Relaxed point defects in NaAcTe2 (R-3m)

Each is one defect in a periodic cell, named by the atoms that it adds and removes. Nearby atoms may have rearranged, and its site needn't be the most stable one. Unless it was free, the lattice is the bulk crystal's, which may come from another functional.

One Te vacancy (Ac16Na16Te31), relaxed in r2SCAN+rVV10:
63
Lattice="9.4961 -5.4826 -7.4385 0 10.9651 -7.4385 18.9922 10.9651 -7.4385" pbc="T T T"
Te 23.794 13.738 -20.453
Ac 23.749 10.978 -18.603
Ac 21.382 15.078 -18.603
Te 14.249 8.227 -16.726
Te 18.992 8.219 -16.72
Te 23.735 8.227 -16.726
Te 16.614 12.338 -16.72
Te 21.37 12.338 -16.72
Te 18.992 16.442 -16.726
Na 16.616 9.593 -14.886
Na 21.368 9.593 -14.886
Na 18.992 13.708 -14.886
Na 23.741 13.707 -14.884
Te 16.619 6.85 -13.051
Te 21.365 6.85 -13.051
Te 11.885 6.862 -13.066
Te 26.099 6.862 -13.066
Te 14.241 10.968 -13.051
Te 18.992 10.965 -13.051
Te 23.743 10.968 -13.051
Te 16.615 15.078 -13.051
Te 21.37 15.078 -13.051
Te 18.992 19.172 -13.066
Te 14.19 2.772 -13.014
Te 9.496 10.903 -13.014
Ac 14.236 0.013 -11.165
Ac 16.603 4.113 -11.165
Ac 14.244 8.224 -11.172
Ac 18.992 8.222 -11.166
Ac 23.741 8.224 -11.172
Ac 7.129 12.322 -11.165
Ac 11.863 12.322 -11.165
Ac 16.617 12.337 -11.166
Ac 21.368 12.337 -11.166
Ac 18.992 16.448 -11.172
Ac 7.21 4.162 -11.132
Ac 11.783 4.162 -11.132
Ac 9.496 8.123 -11.132
Te 9.496 -2.737 -9.285
Te 7.139 1.396 -9.277
Te 11.853 1.396 -9.277
Te 4.779 5.485 -9.277
Te 14.214 5.485 -9.277
Te 2.378 9.592 -9.285
Te 7.135 9.567 -9.277
Te 11.857 9.567 -9.277
Te 16.615 9.592 -9.285
Na 7.129 -1.365 -7.445
Na 11.863 -1.365 -7.445
Na 9.496 2.696 -7.396
Na 14.243 2.742 -7.445
Na 2.383 6.856 -7.445
Na 7.083 6.876 -7.396
Na 11.909 6.876 -7.396
Na 16.609 6.856 -7.445
Na 4.75 10.956 -7.445
Na 9.496 10.964 -7.445
Na 14.242 10.956 -7.445
Na 18.992 10.965 -7.448
Te 7.129 4.116 -5.62
Te 11.863 4.116 -5.62
Te 9.496 8.216 -5.62
Ac 9.496 5.483 -3.72
